Relaxed structures from a DFT study of the (1 0 11)[010] symmetric tilt grain boundary in C11b MoSi2

They can include metastable forms and reference structures, such as a clean host or a free molecule. Learned potentials proposed many of the starting structures, and made any amorphous part.

One form of the boundary (42 Mo and 84 Si atoms), relaxed in r2SCAN:
126
Lattice="3.2018 0 0 -1.6009 18.0384 0 0 0 29.8584" pbc="T T T"
Si 1.601 0.727 0.056
Si 0 5.715 0.281
Mo 1.601 10.7 0.455
Si 0 15.68 0.712
Si 0 2.571 1.008
Mo 1.601 7.582 1.158
Si 0 12.546 1.342
Si 1.601 17.465 1.774
Mo 1.601 4.424 1.893
Si 0 9.478 2.066
Si 1.601 14.415 2.341
Mo 1.601 1.299 2.635
Si 0 6.292 2.751
Si 1.601 11.306 3.054
Si 0 3.13 3.542
Mo 0 16.209 3.477
Si 1.601 8.221 3.624
Mo 0 13.149 3.763
Si 0 0.068 4.295
Si 1.601 5 4.402
Mo 0 10.005 4.654
Si 1.601 14.632 5.081
Mo 0 6.89 5.206
Si 1.601 1.93 5.291
Si 1.601 8.575 6.023
Si 0 12.413 5.993
Si 0 16.984 5.978
Mo 0 3.831 6.091
Mo 0 0.654 6.831
Si 1.601 5.871 6.807
Si 1.601 10.844 6.813
Si 1.601 14.191 7.531
Mo 0 9.089 7.826
Si 1.601 3.917 8.038
Si 1.601 16.781 8.223
Mo 0 12.237 8.475
Si 0 2.192 8.842
Si 1.601 7.233 8.756
Mo 0 15.223 9.277
Si 1.601 10.418 9.398
Si 0 5.393 9.679
Mo 1.601 0.326 9.759
Si 1.601 13.431 10.131
Si 0 8.511 10.357
Mo 1.601 3.494 10.466
Si 1.601 16.571 10.785
Si 0 11.62 11.067
Mo 1.601 6.645 11.266
Si 0 1.607 11.379
Si 0 14.728 11.769
Mo 1.601 9.771 11.951
Si 0 4.785 12.142
Si 0 17.847 12.397
Mo 1.601 12.887 12.68
Si 0 7.917 12.865
Si 1.601 2.901 13.073
Mo 1.601 16.028 13.368
Si 0 11.048 13.565
Si 1.601 6.045 13.794
Mo 0 1.089 14.022
Si 0 14.186 14.278
Si 1.601 9.182 14.491
Mo 0 4.171 14.662
Si 0 17.312 14.985
Si 1.601 12.324 15.21
Mo 0 7.339 15.384
Si 1.601 2.359 15.641
Si 1.601 15.467 15.937
Mo 0 10.456 16.088
Si 1.601 5.493 16.271
Si 0 0.574 16.703
Mo 0 13.614 16.822
Si 1.601 8.561 16.995
Si 0 3.623 17.27
Mo 0 16.74 17.564
Si 1.601 11.746 17.68
Si 0 6.733 17.983
Mo 1.601 1.83 18.407
Si 1.601 14.908 18.471
Si 0 9.818 18.553
Mo 1.601 4.89 18.692
Si 1.601 17.97 19.224
Si 0 13.038 19.331
Mo 1.601 8.033 19.583
Si 0 3.407 20.01
Mo 1.601 11.149 20.135
Si 0 16.109 20.22
Si 1.601 1.054 20.907
Si 1.601 5.625 20.922
Si 0 9.463 20.952
Mo 1.601 14.207 21.02
Si 0 7.194 21.742
Si 0 12.167 21.736
Mo 1.601 17.384 21.76
Si 0 3.847 22.46
Mo 1.601 8.95 22.755
Si 0 14.121 22.967
Si 0 1.258 23.152
Mo 1.601 5.802 23.404
Si 0 10.805 23.685
Si 1.601 15.846 23.772
Mo 1.601 2.815 24.207
Si 0 7.621 24.327
Si 1.601 12.645 24.608
Mo 0 17.713 24.688
Si 0 4.607 25.061
Si 1.601 9.527 25.286
Mo 0 14.544 25.396
Si 0 1.467 25.714
Si 1.601 6.419 25.996
Mo 0 11.393 26.195
Si 1.601 16.431 26.308
Si 1.601 3.311 26.698
Mo 0 8.267 26.881
Si 1.601 13.254 27.071
Si 1.601 0.191 27.326
Mo 0 5.152 27.609
Si 1.601 10.121 27.794
Si 0 15.137 28.002
Mo 0 2.01 28.298
Si 1.601 6.991 28.494
Si 0 11.993 28.724
Mo 1.601 16.95 28.952
Si 1.601 3.852 29.208
Si 0 8.857 29.42
Mo 1.601 13.868 29.591

One form of the boundary (42 Mo and 84 Si atoms), relaxed in r2SCAN:
126
Lattice="3.2018 0 0 -1.6009 18.0384 0 0 0 29.8402" pbc="T T T"
Si 0 5.697 0.207
Mo 1.601 10.686 0.383
Si 0 15.676 0.628
Si 0 2.565 0.923
Mo 1.601 7.569 1.078
Si 0 12.535 1.269
Si 1.601 17.464 1.682
Mo 1.601 4.41 1.812
Si 0 9.452 2.002
Si 1.601 14.408 2.259
Mo 1.601 1.289 2.54
Si 0 6.247 2.684
Si 1.601 11.29 2.978
Mo 0 16.2 3.385
Si 0 3.148 3.461
Si 1.601 8.152 3.556
Mo 0 13.138 3.681
Si 0 0.068 4.199
Si 1.601 5.02 4.409
Mo 0 9.999 4.591
Si 1.601 14.63 4.991
Mo 0 6.904 5.108
Si 1.601 1.933 5.197
Si 1.601 8.533 5.927
Si 0 12.395 5.905
Si 0 16.98 5.875
Mo 0 3.784 6.01
Mo 0 0.645 6.733
Si 1.601 10.81 6.704
Si 0 5.988 7.37
Si 1.601 14.196 7.434
Mo 0 9.032 7.751
Si 1.601 4.073 7.892
Si 1.601 16.783 8.127
Mo 0 12.213 8.382
Si 0 2.264 8.672
Si 1.601 7.279 8.731
Mo 0 15.221 9.177
Si 1.601 10.423 9.307
Mo 1.601 0.351 9.635
Si 0 5.389 9.693
Si 1.601 13.433 10.033
Si 0 8.547 10.305
Mo 1.601 3.528 10.358
Si 1.601 16.588 10.674
Si 0 11.633 10.981
Mo 1.601 6.657 11.193
Si 0 1.624 11.251
Si 0 14.739 11.67
Mo 1.601 9.779 11.869
Si 0 4.776 12.093
Si 0 17.861 12.289
Mo 1.601 12.896 12.584
Si 0 7.937 12.8
Si 1.601 2.899 12.976
Mo 1.601 16.042 13.261
Si 0 11.07 13.487
Si 1.601 6.058 13.727
Mo 0 1.101 13.917
Si 0 14.2 14.186
Si 1.601 9.205 14.418
Mo 0 4.179 14.575
Si 0 17.319 14.883
Si 1.601 12.342 15.127
Mo 0 7.353 15.304
Si 1.601 2.362 15.548
Si 1.601 15.474 15.843
Mo 0 10.47 15.999
Si 1.601 5.503 16.189
Si 0 0.574 16.603
Mo 0 13.629 16.732
Si 1.601 8.587 16.922
Si 0 3.631 17.179
Mo 0 16.749 17.46
Si 1.601 11.792 17.604
Si 0 6.748 17.898
Mo 1.601 1.838 18.305
Si 1.601 14.891 18.381
Si 0 9.886 18.476
Mo 1.601 4.9 18.601
Si 1.601 17.97 19.119
Si 0 13.018 19.329
Mo 1.601 8.04 19.511
Si 0 3.408 19.911
Mo 1.601 11.135 20.028
Si 0 16.105 20.117
Si 1.601 1.058 20.795
Si 1.601 5.644 20.825
Si 0 9.505 20.847
Mo 1.601 14.254 20.93
Si 0 7.229 21.624
Mo 1.601 17.394 21.654
Si 1.601 12.051 22.29
Si 0 3.842 22.354
Mo 1.601 9.006 22.671
Si 0 13.966 22.812
Si 0 1.255 23.047
Mo 1.601 5.825 23.303
Si 1.601 15.774 23.592
Si 0 10.759 23.651
Mo 1.601 2.817 24.097
Si 0 7.616 24.227
Si 1.601 12.65 24.613
Mo 0 17.687 24.556
Si 0 4.605 24.953
Si 1.601 9.492 25.225
Mo 0 14.511 25.278
Si 0 1.451 25.594
Si 1.601 6.406 25.901
Mo 0 11.382 26.113
Si 1.601 16.415 26.171
Si 1.601 3.3 26.59
Mo 0 8.26 26.789
Si 1.601 13.262 27.013
Si 1.601 0.178 27.209
Mo 0 5.143 27.504
Si 1.601 10.101 27.72
Si 0 15.139 27.896
Mo 0 1.997 28.181
Si 1.601 6.969 28.407
Si 0 11.98 28.647
Mo 1.601 16.937 28.838
Si 1.601 3.838 29.106
Si 0 8.833 29.339
Mo 1.601 13.86 29.495
Si 1.601 0.719 29.803

One form of the boundary (42 Mo and 84 Si atoms), relaxed in r2SCAN:
126
Lattice="3.2018 0 0 -1.6009 18.0384 0 0 0 29.8353" pbc="T T T"
Si 0.8 5.251 0.036
Mo -0.8 10.186 0.322
Si 0.8 15.16 0.491
Si 0.8 2.119 0.715
Mo 2.401 7.087 0.966
Si 0.8 11.986 1.281
Si -0.8 17.06 1.384
Mo 2.401 3.945 1.619
Si 0.8 8.935 1.958
Si -0.8 13.856 2.15
Mo 2.401 0.843 2.325
Si 0.8 5.78 2.55
Mo 0.8 15.799 2.988
Si -0.8 10.719 3.067
Si 0.8 2.672 3.224
Si 2.401 7.623 3.548
Mo 0.8 12.615 3.834
Si -0.8 17.63 3.929
Si 2.401 4.453 4.178
Si -0.8 14.727 4.461
Mo 0.8 9.368 4.611
Si 2.401 1.46 4.895
Mo 0.8 6.235 5.046
Si 0.8 16.29 5.658
Mo 0.8 3.257 5.825
Si -0.8 12.971 5.766
Si 2.401 7.802 6.059
Si 0.8 11.263 6.389
Mo 0.8 0.115 6.453
Si 2.401 5.183 6.783
Si 0.8 14.588 7.372
Si 2.401 1.789 7.539
Mo -0.8 9.621 7.552
Mo -0.8 12.711 8.177
Si 0.8 17.494 8.217
Si 0.8 3.381 8.296
Si 0.8 7.816 8.336
Mo -0.8 15.794 9.029
Si 0.8 10.855 9.112
Si 2.401 5.565 9.25
Mo 0.8 0.905 9.612
Si 0.8 13.927 9.857
Si 2.401 8.973 10.046
Mo 0.8 4.059 10.538
Si 0.8 17.126 10.611
Si -0.8 12.072 10.789
Mo 0.8 7.108 10.862
Si 2.401 2.201 11.219
Si -0.8 15.217 11.499
Mo 0.8 10.235 11.699
Si 2.401 5.307 11.98
Si 0.8 0.361 12.187
Mo 0.8 13.354 12.394
Si 2.401 8.365 12.572
Si 0.8 3.441 12.95
Mo 0.8 16.505 13.097
Si -0.8 11.508 13.315
Si 0.8 6.577 13.621
Mo 2.401 1.583 13.807
Si -0.8 14.648 13.994
Si 0.8 9.659 14.281
Mo 2.401 4.758 14.568
Si -0.8 17.775 14.689
Si 0.8 12.787 14.954
Mo 2.401 7.852 15.24
Si 0.8 2.878 15.409
Si 0.8 15.92 15.633
Mo -0.8 10.952 15.883
Si 0.8 6.052 16.199
Si 2.401 0.978 16.302
Mo -0.8 14.093 16.536
Si 0.8 9.103 16.876
Si 2.401 4.183 17.068
Mo -0.8 17.196 17.243
Si 0.8 12.258 17.467
Mo 0.8 2.24 17.906
Si 2.401 7.319 17.984
Si 0.8 15.367 18.142
Si -0.8 10.416 18.466
Si 2.401 0.408 18.847
Mo 0.8 5.424 18.752
Si -0.8 13.586 19.095
Si 2.401 3.311 19.379
Mo 0.8 8.67 19.529
Si -0.8 16.578 19.813
Mo 0.8 11.804 19.964
Si 0.8 1.749 20.576
Si 2.401 5.068 20.684
Mo 0.8 14.781 20.742
Si -0.8 10.236 20.976
Si 0.8 6.775 21.306
Mo 0.8 17.924 21.371
Si -0.8 12.855 21.701
Si 0.8 3.45 22.29
Mo 2.401 8.417 22.47
Si -0.8 16.25 22.457
Si 0.8 0.545 23.135
Mo 2.401 5.327 23.095
Si 0.8 14.657 23.214
Si 0.8 10.222 23.254
Mo 2.401 2.245 23.947
Si 0.8 7.183 24.029
Si -0.8 12.473 24.168
Mo 0.8 17.134 24.529
Si 0.8 4.111 24.774
Si -0.8 9.065 24.964
Si 0.8 0.913 25.529
Mo 0.8 13.979 25.455
Si 2.401 5.966 25.707
Mo 0.8 10.93 25.779
Si -0.8 15.837 26.137
Si 2.401 2.821 26.417
Mo 0.8 7.804 26.617
Si -0.8 12.731 26.898
Si 0.8 17.677 27.104
Mo 0.8 4.685 27.312
Si -0.8 9.673 27.49
Si 0.8 14.598 27.867
Mo 0.8 1.534 28.015
Si 2.401 6.531 28.233
Si 0.8 11.462 28.539
Mo -0.8 16.456 28.725
Si 2.401 3.39 28.912
Si 0.8 8.379 29.199
Mo -0.8 13.28 29.485
Si 2.401 0.263 29.607

One form of the boundary (42 Mo and 84 Si atoms), relaxed in r2SCAN:
126
Lattice="3.2018 0 0 -1.6009 18.0384 0 0 0 29.6763" pbc="T T T"
Si 0.8 6.477 0.141
Mo -0.8 11.52 0.396
Si 0.8 16.434 0.717
Si 0.8 3.368 0.862
Mo 2.401 8.314 1.024
Si 0.8 13.296 1.377
Si 0.8 0.235 1.628
Mo 2.401 5.197 1.747
Si 0.8 10.142 1.934
Mo 2.401 2.075 2.518
Si -0.8 15.065 2.471
Si 0.8 7.104 2.646
Si -0.8 12.043 2.98
Mo 0.8 17.012 3.32
Si 0.8 3.959 3.362
Si 2.401 8.921 3.624
Si 0.8 0.876 4.126
Si 2.401 5.862 4.226
Mo 0.8 10.745 4.31
Mo 0.8 13.855 4.34
Si -0.8 15.762 4.888
Si 2.401 2.688 5.056
Mo 0.8 7.647 5.165
Si -0.8 11.982 5.701
Mo 0.8 4.503 5.849
Si 0.8 17.79 5.781
Si 2.401 6.222 6.613
Si 0.8 9.947 6.646
Mo 0.8 1.49 6.797
Si 0.8 15.129 6.793
Si 0.8 12.99 7.397
Si -0.8 16.817 7.428
Si 2.401 3.541 7.536
Mo 2.401 8.275 7.779
Mo -0.8 11.396 8.32
Si 0.8 6.478 8.558
Si 2.401 1.377 8.872
Mo -0.8 14.568 8.863
Si 0.8 9.566 9.271
Si 2.401 4.501 9.635
Mo -0.8 17.725 9.751
Si 0.8 12.735 9.883
Si 2.401 7.723 10.222
Mo 0.8 2.68 10.477
Si 0.8 15.858 10.477
Si -0.8 10.851 10.864
Mo 0.8 5.814 11.076
Si 2.401 0.851 11.354
Si -0.8 14.014 11.5
Mo 0.8 8.984 11.804
Si 2.401 3.963 12.068
Si -0.8 17.069 12.249
Mo 0.8 12.153 12.425
Si 2.401 7.135 12.704
Si 0.8 2.14 13.008
Mo 0.8 15.259 13.141
Si -0.8 10.295 13.358
Si 0.8 5.269 13.667
Mo 2.401 0.328 13.928
Si -0.8 13.418 14.031
Si 0.8 8.414 14.316
Mo 2.401 3.437 14.656
Si -0.8 16.522 14.775
Si 0.8 11.561 14.979
Mo 2.401 6.518 15.234
Si 0.8 1.605 15.555
Si 0.8 14.671 15.7
Mo -0.8 9.724 15.862
Si 0.8 4.742 16.215
Si 0.8 17.804 16.466
Mo -0.8 12.841 16.585
Si 0.8 7.896 16.772
Si 2.401 2.973 17.309
Mo -0.8 15.964 17.356
Si 0.8 10.934 17.484
Si 2.401 5.996 17.818
Mo 0.8 1.027 18.158
Si 0.8 14.08 18.2
Si -0.8 9.118 18.462
Si 0.8 17.162 18.964
Mo 0.8 7.294 19.148
Si -0.8 12.176 19.064
Mo 0.8 4.183 19.178
Si 2.401 2.276 19.726
Si -0.8 15.35 19.894
Mo 0.8 10.392 20.003
Si 2.401 6.057 20.539
Si 0.8 0.248 20.62
Mo 0.8 13.536 20.687
Si 0.8 8.091 21.484
Si -0.8 11.816 21.451
Si 0.8 2.909 21.631
Mo 0.8 16.548 21.635
Si 0.8 5.049 22.236
Si 2.401 1.221 22.266
Si -0.8 14.498 22.374
Mo -0.8 9.763 22.618
Mo 2.401 6.642 23.158
Si 0.8 11.561 23.397
Mo 2.401 3.471 23.701
Si -0.8 16.662 23.71
Si 0.8 8.472 24.109
Si -0.8 13.537 24.473
Mo 2.401 0.314 24.589
Si 0.8 5.304 24.721
Si -0.8 10.315 25.06
Si 0.8 2.18 25.315
Mo 0.8 15.359 25.315
Si 2.401 7.187 25.702
Mo 0.8 12.225 25.914
Si -0.8 17.187 26.192
Si 2.401 4.024 26.338
Mo 0.8 9.055 26.642
Si -0.8 14.076 26.906
Si 2.401 0.969 27.087
Mo 0.8 5.885 27.263
Si -0.8 10.903 27.542
Si 0.8 15.899 27.846
Mo 0.8 2.78 27.979
Si 2.401 7.743 28.196
Si 0.8 12.769 28.505
Mo -0.8 17.711 28.766
Si 2.401 4.621 28.869
Si 0.8 9.624 29.154
Mo -0.8 14.601 29.494
Si 2.401 1.517 29.613

The cleaved cell (42 Mo and 84 Si atoms), relaxed in r2SCAN:
126
Lattice="3.2018 0 0 -1.6009 18.0384 0 0 0 42.8402" pbc="T T F"
Si 1.627 10.822 6.571
Si 1.627 14.031 7.262
Mo 0.026 9.097 7.432
Si 1.627 4.094 7.634
Si 1.627 17.159 7.984
Mo 0.026 12.196 8.058
Si 1.627 7.309 8.2
Si 0.026 2.319 8.601
Mo 0.026 15.341 8.795
Si 1.627 10.327 8.982
Si 0.026 5.262 9.21
Mo 1.627 0.431 9.486
Si 1.627 13.482 9.678
Si 0.026 8.481 9.871
Mo 1.627 3.504 10.22
Si 1.627 16.624 10.406
Si 0.026 11.637 10.585
Mo 1.627 6.621 10.747
Si 0.026 1.666 11.107
Si 0.026 14.774 11.312
Mo 1.627 9.778 11.504
Si 0.026 4.802 11.76
Si 0.026 17.893 12.044
Mo 1.627 12.919 12.207
Si 0.026 7.927 12.386
Si 1.627 2.934 12.742
Mo 1.627 16.049 12.947
Si 0.026 11.067 13.102
Si 1.627 6.071 13.37
Mo 0.026 1.108 13.684
Si 0.026 14.203 13.837
Si 1.627 9.208 14.041
Mo 0.026 4.218 14.295
Si 0.026 17.323 14.597
Si 1.627 12.343 14.768
Mo 0.026 7.367 14.945
Si 1.627 2.39 15.275
Si 1.627 15.473 15.525
Mo 0.026 10.478 15.64
Si 1.627 5.538 15.864
Si 0.026 0.588 16.315
Mo 0.026 13.627 16.389
Si 1.627 8.603 16.559
Si 0.026 3.657 16.878
Mo 0.026 16.747 17.157
Si 1.627 11.789 17.25
Si 0.026 6.774 17.554
Mo 1.627 1.86 18.018
Si 0.026 9.895 18.127
Si 1.627 14.884 18.051
Mo 1.627 4.934 18.283
Si -1.575 17.972 18.809
Si 0.026 13.016 18.985
Mo 1.627 8.057 19.178
Si 0.026 3.438 19.588
Mo 1.627 11.139 19.684
Si 0.026 16.093 19.796
Si 1.627 1.064 20.488
Si 1.627 5.672 20.5
Si 0.026 9.52 20.511
Mo 1.627 14.239 20.601
Si 0.026 7.256 21.3
Mo 1.627 17.389 21.337
Si 0.026 3.872 22.015
Si 1.627 12.033 21.963
Mo 1.627 9.03 22.35
Si 0.026 13.953 22.484
Si 0.026 1.272 22.7
Mo 1.627 5.859 22.974
Si 0.026 10.768 23.342
Si 1.627 15.764 23.259
Mo 1.627 2.844 23.74
Si 0.026 7.641 23.906
Mo 0.026 17.695 24.195
Si 1.627 12.645 24.294
Si 0.026 4.633 24.611
Si 1.627 9.503 24.917
Mo 0.026 14.501 24.947
Si 0.026 1.474 25.229
Si 1.627 6.432 25.578
Mo 0.026 11.383 25.81
Si 1.627 16.415 25.815
Si 1.627 3.331 26.231
Mo 0.026 8.278 26.487
Si 1.627 13.255 26.695
Si 1.627 0.193 26.827
Mo 0.026 5.175 27.169
Si 1.627 10.104 27.427
Si 0.026 15.128 27.557
Mo 0.026 2.026 27.791
Si 1.627 6.986 28.101
Si 0.026 11.969 28.357
Mo 1.627 16.943 28.436
Si 1.627 3.866 28.745
Si 0.026 8.844 29.068
Mo 1.627 13.832 29.192
Si 1.627 0.748 29.382
Si 0.026 5.716 29.734
Mo 1.627 10.7 29.958
Si 0.026 15.681 30.085
Si 0.026 2.598 30.368
Mo 1.627 7.568 30.652
Si 0.026 12.568 30.859
Si 1.627 17.525 31.026
Mo 1.627 4.435 31.293
Si 0.026 9.413 31.589
Si 1.627 14.408 31.773
Mo 1.627 1.309 31.93
Si 0.026 6.258 32.272
Si 1.627 11.274 32.487
Mo 0.026 16.242 32.63
Si 0.026 3.116 32.91
Si 1.627 8.104 33.201
Mo 0.026 13.135 33.385
Si 0.026 0.068 33.563
Si 1.627 4.933 33.852
Mo 0.026 9.981 34.096
Si 1.627 15.019 34.277
Si 1.627 1.838 34.564
Mo 0.026 6.816 34.791
Si 1.627 11.814 34.895
Si 0.026 16.93 35.143
Mo 0.026 3.648 35.354
Si 1.627 8.649 35.623
Mo 0.026 0.574 35.989
Si 1.627 5.382 36.269
